Relaxed point defects in Y3NiPd (R-3)

Each is one defect in a periodic cell, named by the atoms that it adds and removes. Nearby atoms may have rearranged, and its site needn't be the most stable one. Unless it was free, the lattice is the bulk crystal's, which may come from another functional.

One interstitial H atom (HNi12Pd12Y36, net moment 1.8 μB), relaxed in r2SCAN with the lattice free:
61
Lattice="4.352 7.5379 0 4.352 -7.5379 0 17.4081 10.0506 -21.54" pbc="T T T"
H 21.764 12.563 -21.194
Y 18.326 6.931 -20.423
Y 22.957 10.819 -20.423
Y 19.656 12.403 -20.423
Ni 20.933 4.846 -19.926
Ni 19.848 9.604 -19.926
Ni 20.158 15.702 -19.926
Y 21.764 7.538 -19.569
Y 17.412 10.051 -18.296
Pd 19.032 1.903 -17.819
Pd 19.306 7.99 -17.819
Pd 18.249 12.721 -17.819
Y 19.548 5.13 -17.408
Y 16.253 6.823 -17.408
Y 20.786 10.661 -17.408
Y 21.764 7.538 -16.166
Y 14.03 4.419 -14.899
Y 18.577 8.258 -14.899
Y 15.276 9.938 -14.899
Pd 16.571 2.355 -14.523
Pd 15.519 7.089 -14.523
Pd 15.793 13.17 -14.523
Y 17.412 5.025 -14.041
Y 13.06 7.538 -12.768
Ni 14.668 -0.632 -12.396
Ni 14.979 5.478 -12.396
Ni 13.884 10.23 -12.396
Y 15.207 2.688 -11.904
Y 11.834 4.285 -11.904
Y 16.49 8.103 -11.904
Y 8.708 5.025 -10.773
Y 9.634 1.947 -9.638
Y 14.283 5.763 -9.638
Y 10.911 7.367 -9.638
Ni 12.244 -0.183 -9.142
Ni 11.133 4.567 -9.142
Ni 11.45 10.692 -9.142
Y 13.06 2.513 -8.761
Y 8.708 5.025 -7.505
Pd 10.324 -3.12 -7.013
Pd 10.602 2.96 -7.013
Pd 9.549 7.698 -7.013
Y 10.847 0.105 -6.645
Y 7.547 1.8 -6.645
Y 12.081 5.633 -6.645
Y 4.356 2.513 -5.353
Y 5.306 -0.614 -4.123
Y 9.877 3.253 -4.123
Y 6.588 4.899 -4.123
Pd 7.875 -2.68 -3.752
Pd 6.803 2.061 -3.752
Pd 7.093 8.157 -3.752
Y 8.708 0 -3.318
Y 4.356 2.513 -1.895
Ni 5.947 -5.701 -1.66
Ni 6.322 0.46 -1.66
Ni 5.15 5.242 -1.66
Y 6.472 -2.28 -1.157
Y 3.096 -0.796 -1.157
Y 7.851 3.076 -1.157
Y 8.708 0 -0.026
